Relaxed surfaces of Al2Si2CuAs5 (C2)

Miller indices refer to the conventional cell with roughly a = 12.4 Å, b = 5.6 Å, c = 12.4 Å, beta = 90.1°. A slab's termination, or an adsorbate's site, needn't be the most stable one. Unless it was free, the lattice is the bulk crystal's, which may come from another functional.

A (211) slab (24 Al, 60 As, 12 Cu and 24 Si atoms), relaxed in r2SCAN with the first 40 atoms held:
120
Lattice="13.5615 0 0 -4.6716 16.0397 0 0 0 24.0923" pbc="T T F"
As 2.071 8.761 11.047
As 8.962 8.779 11.02
As 6.727 12.056 11.032
As -2.359 15.213 11.029
Al 2.141 15.995 11.011
As -0.021 2.444 11.097
As 6.792 2.456 11.11
Al 4.445 3.176 11.088
Si 11.278 3.227 11.058
As 4.396 5.617 11.088
As 11.212 5.625 11.097
Si 2.127 6.406 11.075
Cu 9.008 6.429 11.077
Cu -0.121 9.615 11.061
Si 6.738 9.668 11.1
As -0.145 11.964 11.052
Si -2.39 12.815 11.077
Al 4.432 12.881 11.067
As 4.487 15.293 11.079
Al -4.67 16.037 11.063
As 3.278 2.322 13.018
As 10.168 2.34 12.99
Cu 1.085 3.176 13.032
As 1.061 5.525 13.023
As 7.934 5.617 13.002
Si -1.183 6.376 13.048
Al 5.639 6.442 13.038
As -1.153 8.774 12.999
As 5.693 8.854 13.049
Al 3.347 9.557 12.982
Al 10.098 9.598 13.034
Si 7.813 12.827 13.029
Si -1.338 16.006 13.045
Cu 5.543 16.03 13.047
Si 7.945 3.229 13.071
As -3.486 12.045 13.068
As 3.327 12.057 13.081
Al 0.98 12.777 13.058
As 0.931 15.217 13.059
As 7.746 15.225 13.068
As 6.789 12.154 6.537
As -2.469 15.297 6.58
As 4.588 5.615 6.804
As 11.229 5.711 6.892
As 2.083 8.885 6.938
As 0.247 2.505 7.027
As 6.7 2.502 6.966
As 4.636 15.467 7.04
As 9.15 8.902 7.099
As 0.047 12.058 7.122
Al 7.079 0.198 7.628
Si 4.696 3.504 7.64
Cu 11.739 3.515 7.58
Cu 2.642 6.68 7.58
Al 7.032 10.078 7.599
Al 4.894 13.08 7.603
Al -2.099 13.18 7.642
Si 0.478 0.26 7.69
Si 9.329 6.61 7.781
Si 0.187 9.788 7.825
Cu 7.524 12.685 8.821
Cu -1.636 15.905 8.806
As 10.247 2.465 9.046
Al 7.9 3.216 9.028
As 1.141 5.629 9.048
Al -1.244 6.277 8.991
Al 5.471 6.404 8.955
Al 3.155 9.551 9.016
Si 10.248 0.094 9.109
As 3.292 2.298 9.085
Si 1.062 3.254 9.085
As 5.558 8.912 9.143
Si 10.077 9.698 9.12
As 3.22 12.032 9.132
Si 0.984 12.891 9.131
As 7.784 15.122 9.063
As 0.752 15.241 9.051
As 7.797 5.642 9.164
As -1.319 8.762 9.22
As 9.915 12.093 9.163
As -0.088 2.3 14.881
As 6.681 11.809 14.931
As 4.355 15.16 14.909
Al 4.572 3.164 14.995
Si 9.076 6.421 15.005
As 2.165 8.792 15.023
As 8.911 8.857 15.025
As -0.26 11.935 14.988
Si 4.49 12.803 15.046
As -2.43 15.016 14.988
Si -4.617 15.974 14.983
Al 6.722 0.016 15.131
As 6.911 2.453 15.052
Al 11.149 3.172 15.102
As 11.318 5.644 15.054
As 4.504 5.686 15.053
Al 2.107 6.335 15.124
Si -0.102 9.567 15.054
Cu 6.52 9.308 15.278
Cu -2.615 12.524 15.268
Si 10.465 0.228 16.339
Si 1.36 3.375 16.32
Si 6.084 6.889 16.385
Si 10.5 9.965 16.419
Al 3.67 0.215 16.511
Cu 8.379 3.56 16.509
Cu -0.796 6.735 16.518
Al 8.197 12.933 16.463
Al 1.329 13.002 16.474
Al 3.746 9.786 16.566
As 8.094 5.849 17.039
As 7.881 15.323 17.003
As 3.389 2.535 17.113
As -1.03 9.01 17.114
As 3.563 12.161 17.106
As 10.26 2.315 17.213
As 1.092 5.481 17.153
As 1.069 15.28 17.251
As 5.691 8.809 17.544
As -3.456 11.941 17.502

A (11-2) slab (12 Al, 30 As, 6 Cu and 12 Si atoms), relaxed in r2SCAN with the first 20 atoms held:
60
Lattice="6.841 0 0 2.5156 16.0345 0 0 0 24.0519" pbc="T T F"
Si 3.399 0.008 11.037
As 5.777 3.995 10.99
Al 3.59 9.581 10.993
As 8.103 10.496 11.04
Si 8.143 12.898 11.023
As 5.874 13.643 10.978
As 1.141 0.818 11.095
Si 1.202 3.211 11.06
Si 5.791 6.388 11.114
As 3.556 7.135 11.13
As 2.446 13.72 12.912
Cu 6.831 0.036 12.982
As 4.594 0.761 12.975
Al 4.604 3.214 12.998
As 2.307 4.057 13.015
Cu 2.37 6.402 13.025
As 6.993 7.177 13.023
Al 4.703 12.87 12.973
Al 7.005 9.616 13.051
As 4.699 10.417 13.074
As 5.996 13.727 6.495
As 5.757 3.832 6.616
As 3.347 7.231 6.907
As 8.057 10.412 6.916
As 1.051 0.69 6.961
Si 0.706 2.928 7.734
Al 5.382 5.994 7.67
Si 3.198 9.427 7.753
Si 7.564 12.608 7.831
Si 5.502 15.563 7.843
Cu 5.145 13.163 8.747
Cu 4.857 3.321 8.853
Al 6.934 9.65 9.017
As 4.697 10.661 9.012
As 4.484 0.853 9.118
As 2.398 3.915 9.083
Al 2.409 6.398 9.072
As 2.515 13.522 9.078
Al 9.295 15.994 9.077
As 6.914 7.176 9.179
As 1.138 0.892 14.866
As 3.644 7.291 14.855
As 5.89 13.742 14.933
Si 3.397 0.13 14.979
Si 1.21 3.273 14.993
As 5.777 4.072 14.992
Si 5.873 6.478 14.996
As 8.213 10.366 15.021
Al 8.237 12.851 14.998
Si 3.631 9.664 15.101
Al 2.087 6.187 16.28
Cu 4.288 2.989 16.379
Al 8.971 15.887 16.395
Cu 6.601 9.561 16.46
Al 4.364 12.646 16.497
As 6.872 7.239 16.94
As 4.3 0.739 17.013
As 2.193 3.892 16.988
As 4.52 10.323 17.138
As 2.291 13.615 17.152
